Relaxed structures from a DFT study of Sn(NMe2)4 adsorbed on bare Co(0001)

They can include metastable forms and reference structures, such as a clean host or a free molecule. Learned potentials proposed many of the starting structures, and made any amorphous part.

A slab (C8Co112H24N4Sn, net moment 199.9 μB), relaxed in r2SCAN+rVV10 with the first 56 atoms held:
149
Lattice="13.0347 0 0 -6.5174 11.2884 0 0 0 30" pbc="T T F"
Co 3.724 0.537 5
Co 10.242 0.537 5
Co -0.466 1.344 5
Co 6.052 1.344 5
Co 1.862 2.15 5
Co 8.38 2.15 5
Co 4.19 2.957 5
Co 10.707 2.957 5
Co 0 3.763 5
Co 6.517 3.763 5
Co 2.328 4.569 5
Co 8.845 4.569 5
Co -1.862 5.375 5
Co 4.655 5.375 5
Co 0.466 6.182 5
Co 6.983 6.182 5
Co -3.724 6.988 5
Co 2.793 6.988 5
Co -1.397 7.794 5
Co 5.121 7.794 5
Co 0.931 8.601 5
Co 7.448 8.601 5
Co -3.259 9.407 5
Co 3.259 9.407 5
Co -0.931 10.213 5
Co 5.586 10.213 5
Co -5.121 11.02 5
Co 1.397 11.02 5
Co 5.121 0.269 7.001
Co 11.638 0.269 7.001
Co 0.931 1.075 7.001
Co 7.448 1.075 7.001
Co 3.259 1.881 7.001
Co 9.776 1.881 7.001
Co -0.931 2.688 7.001
Co 5.586 2.688 7.001
Co 1.397 3.494 7.001
Co 7.914 3.494 7.001
Co 3.724 4.3 7.001
Co 10.242 4.3 7.001
Co -0.466 5.107 7.001
Co 6.052 5.107 7.001
Co 1.862 5.913 7.001
Co 8.38 5.913 7.001
Co -2.328 6.719 7.001
Co 4.19 6.719 7.001
Co 0 7.526 7.001
Co 6.517 7.526 7.001
Co -4.19 8.332 7.001
Co 2.328 8.332 7.001
Co -1.862 9.138 7.001
Co 4.655 9.138 7.001
Co 0.466 9.945 7.001
Co 6.983 9.945 7.001
Co -3.724 10.751 7.001
Co 2.793 10.751 7.001
Co 10.251 0.542 9.048
Co -0.457 1.35 9.043
Co 1.87 2.156 9.043
Co 0.007 3.772 9.049
Co 8.854 4.579 9.05
Co 6.989 6.19 9.044
Co -1.391 7.801 9.042
Co 5.128 7.802 9.044
Co 0.941 8.609 9.049
Co 3.268 9.418 9.05
Co -0.925 10.22 9.043
Co 3.713 0.522 9.094
Co 6.055 1.353 9.05
Co 8.386 2.159 9.053
Co 4.199 2.96 9.052
Co 10.712 2.962 9.052
Co 6.527 3.77 9.056
Co 2.337 4.578 9.056
Co -1.859 5.383 9.05
Co 4.661 5.379 9.051
Co 0.475 6.186 9.052
Co -3.725 7.023 9.097
Co 2.797 6.996 9.054
Co 7.475 8.631 9.148
Co -3.284 9.419 9.141
Co 5.622 10.214 9.1
Co -5.104 10.995 9.146
Co 1.403 11.03 9.053
Co -1.83 9.137 10.949
Co 5.163 0.279 10.961
Co 11.619 0.307 10.96
Co 0.927 1.109 10.953
Co 7.462 1.086 10.979
Co 3.263 1.921 10.96
Co 9.769 1.893 10.975
Co -0.93 2.71 10.965
Co 5.597 2.699 10.978
Co 1.4 3.513 10.968
Co 7.917 3.49 10.981
Co 3.728 4.312 10.982
Co 10.247 4.294 10.974
Co -0.45 5.106 10.975
Co 6.046 5.101 10.971
Co 1.867 5.917 10.985
Co 8.367 5.885 10.96
Co -2.289 6.704 10.964
Co 4.181 6.709 10.966
Co 0.022 7.527 10.963
Co 6.499 7.507 10.956
Co 2.323 8.331 10.977
Co 4.625 9.122 10.962
Co 0.484 9.945 10.967
Co 2.786 10.759 10.972
Co -4.164 8.247 11.236
Co 6.903 9.97 11.246
Co -3.656 10.823 11.23
H 11.339 0.352 13.33
H -2.273 6.322 13.271
N -3.941 7.618 13.296
H 4.34 9.29 13.297
N 6.28 10.117 13.347
N -3.245 11.281 13.301
H 5.313 0.518 13.428
H -0.038 0.936 13.498
H 1.829 1.537 13.489
H -1.863 8.031 13.476
H 5.63 8.102 13.511
H -1.512 10.071 13.531
H 3.502 2.062 13.634
H 8.443 5.634 13.629
H 7.146 6.82 13.56
Sn -4.652 9.664 13.563
C -2.593 7.268 13.749
C 12.319 0.137 13.794
C 5.315 9.108 13.787
C -1.897 11.047 13.829
C 2.802 1.253 13.89
C 8.166 6.661 13.91
H -2.558 7.103 14.832
H 12.173 0.181 14.882
H 5.138 9.142 14.869
H -1.879 11.133 14.923
H 2.738 1.174 14.983
H 8.19 6.733 15.006
N -4.568 9.74 15.638
H -2.526 9.208 15.685
H 6.449 10.15 16.064
C -3.411 9.193 16.317
C 7.309 9.648 16.498
H -3.562 8.153 16.654
H 7.016 8.61 16.734
H -3.184 9.786 17.215
H -5.514 10.144 17.456

A slab (C8Co112H24N4Sn, net moment 200.6 μB), relaxed in r2SCAN+rVV10 with the first 56 atoms held:
149
Lattice="13.0347 0 0 -6.5174 11.2884 0 0 0 30" pbc="T T F"
Co 3.724 0.537 5
Co 10.242 0.537 5
Co -0.466 1.344 5
Co 6.052 1.344 5
Co 1.862 2.15 5
Co 8.38 2.15 5
Co 4.19 2.957 5
Co 10.707 2.957 5
Co 0 3.763 5
Co 6.517 3.763 5
Co 2.328 4.569 5
Co 8.845 4.569 5
Co -1.862 5.375 5
Co 4.655 5.375 5
Co 0.466 6.182 5
Co 6.983 6.182 5
Co -3.724 6.988 5
Co 2.793 6.988 5
Co -1.397 7.794 5
Co 5.121 7.794 5
Co 0.931 8.601 5
Co 7.448 8.601 5
Co -3.259 9.407 5
Co 3.259 9.407 5
Co -0.931 10.213 5
Co 5.586 10.213 5
Co -5.121 11.02 5
Co 1.397 11.02 5
Co 5.121 0.269 7.001
Co 11.638 0.269 7.001
Co 0.931 1.075 7.001
Co 7.448 1.075 7.001
Co 3.259 1.881 7.001
Co 9.776 1.881 7.001
Co -0.931 2.688 7.001
Co 5.586 2.688 7.001
Co 1.397 3.494 7.001
Co 7.914 3.494 7.001
Co 3.724 4.3 7.001
Co 10.242 4.3 7.001
Co -0.466 5.107 7.001
Co 6.052 5.107 7.001
Co 1.862 5.913 7.001
Co 8.38 5.913 7.001
Co -2.328 6.719 7.001
Co 4.19 6.719 7.001
Co 0 7.526 7.001
Co 6.517 7.526 7.001
Co -4.19 8.332 7.001
Co 2.328 8.332 7.001
Co -1.862 9.138 7.001
Co 4.655 9.138 7.001
Co 0.466 9.945 7.001
Co 6.983 9.945 7.001
Co -3.724 10.751 7.001
Co 2.793 10.751 7.001
Co 4.197 2.961 9.043
Co 8.87 4.584 9.03
Co -1.392 7.799 9.046
Co 5.128 7.807 9.041
Co -0.925 10.22 9.045
Co 3.721 0.53 9.068
Co 10.247 0.548 9.059
Co -0.46 1.353 9.051
Co 6.066 1.355 9.055
Co 8.383 2.149 9.051
Co 1.867 2.161 9.055
Co 10.713 2.969 9.073
Co 0.008 3.769 9.064
Co 6.519 3.794 9.079
Co 2.34 4.58 9.055
Co -1.855 5.38 9.068
Co 4.692 5.377 9.103
Co 0.475 6.183 9.06
Co 6.976 6.161 9.095
Co -3.722 7.017 9.071
Co 2.802 6.991 9.055
Co 0.941 8.605 9.057
Co 7.473 8.598 9.077
Co -3.263 9.415 9.13
Co 3.261 9.418 9.058
Co 5.598 10.222 9.05
Co -5.096 11.026 9.075
Co 1.404 11.032 9.066
Co 7.943 3.505 10.94
Co 5.12 0.282 10.958
Co 11.636 0.288 10.975
Co 0.936 1.1 10.966
Co 7.458 1.086 11.012
Co 3.268 1.877 10.973
Co 9.786 1.889 10.993
Co -0.927 2.697 10.99
Co 5.59 2.69 10.961
Co 1.403 3.501 10.986
Co 3.723 4.3 10.975
Co 10.234 4.307 11.025
Co -0.458 5.105 10.989
Co 1.874 5.913 10.99
Co 8.412 5.934 10.97
Co -2.32 6.716 10.974
Co 4.182 6.729 10.969
Co 0.018 7.514 10.973
Co 6.512 7.521 10.96
Co 2.329 8.336 10.987
Co -1.792 9.132 10.974
Co 4.645 9.137 10.967
Co 0.486 9.949 10.969
Co 6.946 9.966 10.956
Co 2.803 10.758 10.988
Co -3.739 10.754 11.136
Co -4.21 8.344 11.166
Co 6.042 5.112 11.292
N -3.949 9.571 12.728
H -1.876 9.091 13.039
H 7.515 0.992 13.133
H 7 9.945 13.068
Sn 8.06 4.316 13.319
N 6.054 5.201 13.379
H -2.305 5.941 13.539
H 6.849 7.152 13.491
H 4.958 3.411 13.624
C -2.785 9.378 13.597
C -5.083 9.854 13.615
H 5.082 7.05 13.695
H 9.755 1.632 13.906
H 6.093 1.75 13.906
H 4.034 4.886 13.902
C 6.038 6.561 13.928
C 7.132 1.473 14.086
C 5.015 4.413 14.05
H -2.547 10.298 14.148
H -4.931 10.796 14.159
H -2.976 8.57 14.314
H -5.21 9.043 14.345
N 7.931 2.577 14.514
C -2.599 5.764 14.58
N 9.011 5.532 14.681
H 7.158 0.664 14.827
C 9.285 2.117 14.786
H -1.982 4.931 14.959
H 6.169 6.561 15.018
H 9.926 2.946 15.094
H 5.203 4.332 15.129
H -2.32 6.653 15.161
H 9.273 1.374 15.592
H 7.542 5.106 16.131
C 8.603 5.356 16.063
H 9.158 4.558 16.583
H 8.769 6.287 16.623

A slab (C8Co112H24N4Sn, net moment 200.6 μB), relaxed in r2SCAN+rVV10 with the first 56 atoms held:
149
Lattice="13.0347 0 0 -6.5174 11.2884 0 0 0 30" pbc="T T F"
Co 3.724 0.537 5
Co 10.242 0.537 5
Co -0.466 1.344 5
Co 6.052 1.344 5
Co 1.862 2.15 5
Co 8.38 2.15 5
Co 4.19 2.957 5
Co 10.707 2.957 5
Co 0 3.763 5
Co 6.517 3.763 5
Co 2.328 4.569 5
Co 8.845 4.569 5
Co -1.862 5.375 5
Co 4.655 5.375 5
Co 0.466 6.182 5
Co 6.983 6.182 5
Co -3.724 6.988 5
Co 2.793 6.988 5
Co -1.397 7.794 5
Co 5.121 7.794 5
Co 0.931 8.601 5
Co 7.448 8.601 5
Co -3.259 9.407 5
Co 3.259 9.407 5
Co -0.931 10.213 5
Co 5.586 10.213 5
Co -5.121 11.02 5
Co 1.397 11.02 5
Co 5.121 0.269 7.001
Co 11.638 0.269 7.001
Co 0.931 1.075 7.001
Co 7.448 1.075 7.001
Co 3.259 1.881 7.001
Co 9.776 1.881 7.001
Co -0.931 2.688 7.001
Co 5.586 2.688 7.001
Co 1.397 3.494 7.001
Co 7.914 3.494 7.001
Co 3.724 4.3 7.001
Co 10.242 4.3 7.001
Co -0.466 5.107 7.001
Co 6.052 5.107 7.001
Co 1.862 5.913 7.001
Co 8.38 5.913 7.001
Co -2.328 6.719 7.001
Co 4.19 6.719 7.001
Co 0 7.526 7.001
Co 6.517 7.526 7.001
Co -4.19 8.332 7.001
Co 2.328 8.332 7.001
Co -1.862 9.138 7.001
Co 4.655 9.138 7.001
Co 0.466 9.945 7.001
Co 6.983 9.945 7.001
Co -3.724 10.751 7.001
Co 2.793 10.751 7.001
Co -0.461 1.351 9.048
Co 8.386 2.152 9.046
Co 2.797 7 9.05
Co 5.124 7.796 9.044
Co 7.455 8.602 9.046
Co 5.601 10.224 9.043
Co 3.728 0.528 9.086
Co 10.235 0.536 9.063
Co 6.053 1.343 9.053
Co 1.866 2.157 9.051
Co 4.194 2.958 9.054
Co 10.715 2.965 9.056
Co 0.005 3.773 9.062
Co 6.522 3.764 9.061
Co 2.333 4.576 9.055
Co 8.856 4.576 9.057
Co -1.855 5.385 9.065
Co 4.664 5.376 9.056
Co 0.472 6.193 9.053
Co 6.992 6.182 9.057
Co -3.716 7 9.054
Co -1.396 7.805 9.05
Co 0.928 8.63 9.091
Co -3.255 9.444 9.102
Co 3.265 9.429 9.067
Co -0.896 10.215 9.077
Co -5.083 11.028 9.102
Co 1.402 11.012 9.136
Co 5.124 0.257 11.01
Co 11.63 0.278 10.971
Co 0.92 1.108 10.974
Co 7.438 1.142 10.975
Co 3.266 1.887 10.97
Co 9.793 1.891 10.968
Co -0.933 2.696 10.983
Co 5.58 2.693 10.981
Co 1.399 3.502 10.979
Co 7.921 3.512 10.974
Co 3.724 4.311 10.974
Co 10.246 4.312 10.989
Co -0.463 5.112 10.986
Co 6.06 5.111 10.987
Co 1.86 5.907 10.975
Co 8.383 5.91 10.982
Co -2.325 6.731 10.981
Co 4.205 6.71 10.97
Co -0.009 7.527 10.971
Co 6.517 7.521 10.965
Co -4.191 8.312 10.969
Co 2.347 8.298 10.959
Co 4.679 9.137 10.954
Co -1.838 9.155 10.987
Co 6.97 9.944 10.958
Co 2.812 10.733 11.11
Co 0.501 9.954 11.241
Co -3.789 10.729 11.273
N 1.8 10.34 12.754
H 2.383 8.291 13.042
H 7.619 1.041 13.137
N -4.171 10.592 13.28
H -0.453 8.036 13.448
Sn -1.935 10.78 13.408
H 1.787 1.336 13.491
H 3.583 2.396 13.465
H -3.976 8.487 13.473
H 7.389 9.089 13.537
C 2.264 9.235 13.601
C 8.081 0.185 13.652
H 0.49 0.172 13.788
H 5.258 2.866 13.775
C -4.61 9.306 13.834
C 1.562 0.361 13.928
H 9.02 0.541 14.096
H 3.236 9.468 14.054
C 4.362 2.399 14.235
H -1.845 7.287 14.243
C -1.015 8.001 14.388
H 1.538 9.037 14.4
H 0.888 11.173 14.461
N 4.605 1.077 14.756
N -1.454 9.321 14.774
H -4.571 9.317 14.929
H 1.774 0.409 15.004
H 4.025 3.07 15.036
H -0.353 7.578 15.157
H 6.497 1.699 15.521
C 5.598 1.13 15.811
H 5.91 0.13 16.112
H -2.895 8.511 16.111
C -2.127 9.297 16.059
H -2.605 10.255 16.271
H 5.174 1.632 16.692
H -1.408 9.094 16.866

A slab (C8Co112H24N4Sn, net moment 186 μB), relaxed in rev-vdW-DF2 with the first 56 atoms held:
149
Lattice="13.0856 0 0 -6.5428 11.3324 0 0 0 30.117" pbc="T T F"
Co 3.738 0.539 5.019
Co 10.282 0.539 5.019
Co -0.468 1.349 5.019
Co 6.076 1.349 5.019
Co 1.869 2.158 5.019
Co 8.413 2.158 5.019
Co 4.206 2.969 5.019
Co 10.749 2.969 5.019
Co 0 3.778 5.019
Co 6.542 3.778 5.019
Co 2.337 4.587 5.019
Co 8.879 4.587 5.019
Co -1.869 5.396 5.019
Co 4.673 5.396 5.019
Co 0.468 6.206 5.019
Co 7.01 6.206 5.019
Co -3.739 7.015 5.019
Co 2.804 7.015 5.019
Co -1.402 7.824 5.019
Co 5.141 7.824 5.019
Co 0.935 8.634 5.019
Co 7.477 8.634 5.019
Co -3.272 9.444 5.019
Co 3.272 9.444 5.019
Co -0.935 10.253 5.019
Co 5.608 10.253 5.019
Co -5.141 11.063 5.019
Co 1.402 11.063 5.019
Co 5.141 0.27 7.028
Co 11.683 0.27 7.028
Co 0.935 1.079 7.028
Co 7.477 1.079 7.028
Co 3.272 1.888 7.028
Co 9.814 1.888 7.028
Co -0.935 2.698 7.028
Co 5.608 2.698 7.028
Co 1.402 3.508 7.028
Co 7.945 3.508 7.028
Co 3.738 4.317 7.028
Co 10.282 4.317 7.028
Co -0.468 5.127 7.028
Co 6.076 5.127 7.028
Co 1.869 5.936 7.028
Co 8.413 5.936 7.028
Co -2.337 6.745 7.028
Co 4.206 6.745 7.028
Co 0 7.555 7.028
Co 6.542 7.555 7.028
Co -4.206 8.364 7.028
Co 2.337 8.364 7.028
Co -1.869 9.174 7.028
Co 4.673 9.174 7.028
Co 0.468 9.984 7.028
Co 7.01 9.984 7.028
Co -3.739 10.793 7.028
Co 2.804 10.793 7.028
Co 3.726 0.518 9.09
Co 10.285 0.538 9.062
Co -0.459 1.347 9.055
Co 6.079 1.353 9.062
Co 1.875 2.156 9.055
Co 8.417 2.159 9.067
Co 4.215 2.968 9.063
Co 10.755 2.965 9.065
Co 0.005 3.779 9.064
Co 6.551 3.78 9.067
Co 2.344 4.588 9.068
Co 8.888 4.587 9.062
Co -1.866 5.393 9.062
Co 4.679 5.394 9.065
Co 0.474 6.205 9.066
Co 7.017 6.211 9.056
Co -3.741 7.042 9.093
Co 2.809 7.016 9.066
Co -1.399 7.827 9.055
Co 5.151 7.826 9.055
Co 0.942 8.636 9.063
Co 3.276 9.447 9.061
Co 5.641 10.248 9.095
Co -0.934 10.253 9.055
Co 1.404 11.065 9.066
Co 7.506 8.662 9.167
Co -3.301 9.451 9.162
Co -5.124 11.029 9.164
Co 5.183 0.283 10.981
Co 11.66 0.302 10.981
Co 0.926 1.117 10.986
Co 7.492 1.085 11.011
Co 3.281 1.928 10.98
Co 9.809 1.898 11.01
Co -0.932 2.713 10.997
Co 5.62 2.708 11.009
Co 1.406 3.521 11.001
Co 7.947 3.499 11.013
Co 3.744 4.329 11.015
Co 10.288 4.305 11.005
Co -0.448 5.12 11.009
Co 6.073 5.12 11.002
Co 1.875 5.937 11.018
Co 8.406 5.899 10.981
Co -2.298 6.72 10.982
Co 4.201 6.734 10.997
Co 6.524 7.526 10.989
Co 0.02 7.554 10.995
Co 2.329 8.359 11.009
Co -1.83 9.17 10.984
Co 4.639 9.156 10.981
Co 0.483 9.981 10.999
Co 2.796 10.798 11.004
Co -3.666 10.88 11.245
Co -4.168 8.255 11.258
Co 6.911 10.005 11.261
N 3.259 0.022 13.312
H -2.203 6.378 13.279
N -3.918 7.631 13.309
H 4.344 9.23 13.287
H 11.32 0.294 13.357
H 5.295 0.6 13.436
N 6.269 10.121 13.356
H -0.104 0.906 13.541
H 1.757 1.525 13.501
H -1.845 8.113 13.484
H 5.681 8.077 13.517
H -1.518 10.177 13.546
H 3.424 2.109 13.648
H 8.549 5.622 13.621
H 7.224 6.801 13.594
Sn -4.679 9.692 13.57
C 12.31 0.086 13.824
C -2.557 7.322 13.76
C 5.329 9.081 13.789
C -1.928 11.153 13.843
C 2.746 1.27 13.904
C 8.26 6.649 13.925
H 12.161 0.107 14.921
H -2.516 7.156 14.852
H 5.139 9.113 14.878
H -1.912 11.246 14.945
H 2.685 1.185 15.006
H 8.306 6.705 15.031
H -2.52 9.321 15.719
N -4.59 9.789 15.673
H 6.45 10.113 16.092
C -3.417 9.255 16.345
C 7.331 9.625 16.52
H -3.536 8.192 16.653
H 7.072 8.562 16.726
H -3.219 9.832 17.271
H -5.565 10.102 17.502

A slab (C8Co112H24N4Sn, net moment 188.5 μB), relaxed in vdW-DF2 with the first 56 atoms held:
149
Lattice="13.4975 0 0 -6.7487 11.6892 0 0 0 31.065" pbc="T T F"
Co 3.856 0.556 5.177
Co 10.606 0.556 5.177
Co -0.483 1.392 5.177
Co 6.267 1.392 5.177
Co 1.928 2.226 5.177
Co 8.678 2.226 5.177
Co 4.339 3.062 5.177
Co 11.087 3.062 5.177
Co 0 3.897 5.177
Co 6.748 3.897 5.177
Co 2.411 4.731 5.177
Co 9.159 4.731 5.177
Co -1.928 5.566 5.177
Co 4.82 5.566 5.177
Co 0.482 6.402 5.177
Co 7.231 6.402 5.177
Co -3.856 7.236 5.177
Co 2.892 7.236 5.177
Co -1.447 8.071 5.177
Co 5.303 8.071 5.177
Co 0.964 8.906 5.177
Co 7.712 8.906 5.177
Co -3.375 9.741 5.177
Co 3.375 9.741 5.177
Co -0.964 10.576 5.177
Co 5.784 10.576 5.177
Co -5.303 11.411 5.177
Co 1.447 11.411 5.177
Co 5.303 0.279 7.249
Co 12.051 0.279 7.249
Co 0.964 1.113 7.249
Co 7.712 1.113 7.249
Co 3.375 1.948 7.249
Co 10.123 1.948 7.249
Co -0.964 2.783 7.249
Co 5.784 2.783 7.249
Co 1.447 3.618 7.249
Co 8.195 3.618 7.249
Co 3.856 4.453 7.249
Co 10.606 4.453 7.249
Co -0.483 5.288 7.249
Co 6.267 5.288 7.249
Co 1.928 6.123 7.249
Co 8.677 6.123 7.249
Co -2.411 6.957 7.249
Co 4.339 6.957 7.249
Co 0 7.793 7.249
Co 6.748 7.793 7.249
Co -4.339 8.628 7.249
Co 2.411 8.628 7.249
Co -1.928 9.462 7.249
Co 4.82 9.462 7.249
Co 0.483 10.298 7.249
Co 7.231 10.298 7.249
Co -3.856 11.133 7.249
Co 2.892 11.133 7.249
Co 10.61 0.555 9.346
Co -0.469 1.39 9.339
Co 6.275 1.399 9.345
Co 1.937 2.225 9.339
Co 4.353 3.064 9.346
Co 9.173 4.73 9.345
Co -1.921 5.561 9.345
Co 7.24 6.407 9.34
Co -1.44 8.076 9.338
Co 5.316 8.073 9.338
Co 3.38 9.746 9.345
Co -0.96 10.576 9.339
Co 3.841 0.53 9.384
Co 8.686 2.228 9.357
Co 11.097 3.058 9.356
Co 0.009 3.899 9.354
Co 6.761 3.901 9.357
Co 2.421 4.734 9.357
Co 4.829 5.566 9.355
Co 0.491 6.401 9.356
Co 2.901 7.238 9.356
Co -3.859 7.272 9.384
Co 0.975 8.908 9.354
Co 5.829 10.57 9.382
Co 1.45 11.414 9.356
Co 7.749 8.937 9.473
Co -3.406 9.75 9.474
Co -5.28 11.375 9.473
Co 5.351 0.293 11.313
Co 12.031 0.308 11.313
Co 0.957 1.155 11.329
Co 3.388 1.995 11.314
Co -0.96 2.795 11.346
Co 1.454 3.633 11.346
Co 6.27 5.283 11.348
Co 8.675 6.083 11.315
Co -2.366 6.933 11.31
Co 4.337 6.953 11.345
Co 0.019 7.791 11.344
Co 6.731 7.764 11.331
Co 4.79 9.449 11.311
Co -1.885 9.459 11.33
Co 0.499 10.298 11.346
Co 7.73 1.121 11.356
Co 10.123 1.955 11.356
Co 5.798 2.792 11.352
Co 8.203 3.61 11.357
Co 10.615 4.446 11.351
Co 3.866 4.468 11.359
Co -0.463 5.282 11.357
Co 1.936 6.126 11.363
Co 2.407 8.626 11.357
Co 2.892 11.137 11.351
Co -4.301 8.523 11.639
Co 7.145 10.318 11.62
Co -3.784 11.22 11.633
N -4.097 7.969 13.92
N -3.442 11.657 13.92
H 5.347 0.538 14.04
H -2.387 6.714 13.99
H 4.62 9.568 14.02
N 6.556 10.43 13.979
H 11.798 0.227 14.088
H -0.06 0.87 14.116
H 1.84 1.519 14.08
H 7.473 7.066 14.144
H -2.012 8.434 14.084
H 5.926 8.389 14.095
H -1.66 10.485 14.137
H 3.511 2.064 14.187
H 8.828 5.942 14.207
C -2.717 7.672 14.412
C 5.612 9.37 14.445
Sn -4.827 10.015 14.379
C -2.059 11.449 14.448
C 12.81 0.059 14.477
C 2.819 1.267 14.482
C 8.49 6.94 14.51
H -2.681 7.587 15.503
H 5.51 9.347 15.536
H -2.029 11.525 15.542
H 12.761 0.105 15.572
H 2.766 1.232 15.578
H 8.49 6.981 15.608
N -4.72 10.158 16.531
H -2.635 9.73 16.603
H 6.712 10.427 16.943
C -3.532 9.609 17.21
C 7.586 9.941 17.368
H -3.63 8.54 17.462
H 7.346 8.876 17.531
H -3.369 10.149 18.154
H -5.739 10.387 18.358

A slab (C8Co112H24N4Sn, net moment 185.7 μB), relaxed in rev-vdW-DF2 with the first 56 atoms held:
149
Lattice="13.0856 0 0 -6.5428 11.3324 0 0 0 30.117" pbc="T T F"
Co 3.738 0.539 5.019
Co 10.282 0.539 5.019
Co -0.468 1.349 5.019
Co 6.076 1.349 5.019
Co 1.869 2.158 5.019
Co 8.413 2.158 5.019
Co 4.206 2.969 5.019
Co 10.749 2.969 5.019
Co 0 3.778 5.019
Co 6.542 3.778 5.019
Co 2.337 4.587 5.019
Co 8.879 4.587 5.019
Co -1.869 5.396 5.019
Co 4.673 5.396 5.019
Co 0.468 6.206 5.019
Co 7.01 6.206 5.019
Co -3.739 7.015 5.019
Co 2.804 7.015 5.019
Co -1.402 7.824 5.019
Co 5.141 7.824 5.019
Co 0.935 8.634 5.019
Co 7.477 8.634 5.019
Co -3.272 9.444 5.019
Co 3.272 9.444 5.019
Co -0.935 10.253 5.019
Co 5.608 10.253 5.019
Co -5.141 11.063 5.019
Co 1.402 11.063 5.019
Co 5.141 0.27 7.028
Co 11.683 0.27 7.028
Co 0.935 1.079 7.028
Co 7.477 1.079 7.028
Co 3.272 1.888 7.028
Co 9.814 1.888 7.028
Co -0.935 2.698 7.028
Co 5.608 2.698 7.028
Co 1.402 3.508 7.028
Co 7.945 3.508 7.028
Co 3.738 4.317 7.028
Co 10.282 4.317 7.028
Co -0.468 5.127 7.028
Co 6.076 5.127 7.028
Co 1.869 5.936 7.028
Co 8.413 5.936 7.028
Co -2.337 6.745 7.028
Co 4.206 6.745 7.028
Co 0 7.555 7.028
Co 6.542 7.555 7.028
Co -4.206 8.364 7.028
Co 2.337 8.364 7.028
Co -1.869 9.174 7.028
Co 4.673 9.174 7.028
Co 0.468 9.984 7.028
Co 7.01 9.984 7.028
Co -3.739 10.793 7.028
Co 2.804 10.793 7.028
Co 8.894 4.598 9.047
Co 3.734 0.529 9.078
Co 10.284 0.544 9.071
Co -0.462 1.35 9.067
Co 6.085 1.352 9.066
Co 1.876 2.161 9.069
Co 8.409 2.152 9.059
Co 4.211 2.963 9.063
Co 10.755 2.97 9.075
Co 0.006 3.777 9.075
Co 6.541 3.802 9.087
Co 2.345 4.589 9.069
Co -1.865 5.392 9.077
Co 4.704 5.39 9.104
Co 0.473 6.201 9.072
Co 7.003 6.185 9.097
Co -3.741 7.037 9.08
Co 2.81 7.012 9.069
Co -1.398 7.818 9.062
Co 5.147 7.826 9.06
Co 0.941 8.632 9.07
Co 7.5 8.628 9.085
Co -3.278 9.446 9.113
Co 3.272 9.445 9.071
Co -0.928 10.257 9.057
Co 5.61 10.256 9.061
Co -5.12 11.063 9.085
Co 1.407 11.066 9.073
Co 5.148 0.277 10.989
Co 11.676 0.284 11.009
Co 0.933 1.1 11.003
Co 7.483 1.074 11.032
Co 3.272 1.873 11.009
Co 9.822 1.887 11.019
Co -0.935 2.703 11.018
Co 5.609 2.694 10.99
Co 1.405 3.509 11.017
Co 7.978 3.506 10.958
Co 3.727 4.308 11.005
Co 10.279 4.32 11.035
Co -0.46 5.122 11.018
Co 1.877 5.933 11.02
Co 8.447 5.959 10.999
Co -2.321 6.739 11.006
Co 4.193 6.756 11.001
Co 0.022 7.541 11.009
Co 6.543 7.554 10.989
Co 2.337 8.363 11.021
Co -1.808 9.165 10.985
Co 4.659 9.172 11.002
Co 0.489 9.979 11.001
Co 6.964 10.002 10.978
Co 2.813 10.792 11.017
Co -3.742 10.785 11.137
Co -4.203 8.386 11.156
Co 6.057 5.134 11.252
N -3.976 9.612 12.721
H -1.885 9.168 13.045
H 7.007 9.985 13.049
H 7.473 1.002 13.136
Sn 8.119 4.288 13.333
N 6.086 5.19 13.351
H -2.3 5.904 13.536
H 6.906 7.139 13.498
H 4.983 3.389 13.587
C -2.813 9.421 13.604
C -5.122 9.88 13.606
H 5.122 7.054 13.687
H 9.804 1.589 13.89
H 4.051 4.875 13.867
C 6.078 6.547 13.921
H 6.103 1.739 14.039
C 5.038 4.399 14.018
C 7.157 1.448 14.143
H -2.605 10.34 14.183
H -4.97 10.818 14.17
H -3 8.587 14.305
H 7.83 9.049 14.326
N 7.99 2.533 14.563
C -2.588 5.753 14.592
N 9.071 5.52 14.711
H 7.228 0.6 14.85
C 9.348 2.057 14.797
H -1.961 4.925 14.992
H 6.198 6.527 15.021
H 10.005 2.88 15.118
H 5.225 4.318 15.106
H -2.303 6.666 15.151
H 9.346 1.287 15.59
C 8.672 5.346 16.1
H 7.602 5.109 16.18
H 9.229 4.538 16.621
H 8.857 6.284 16.661
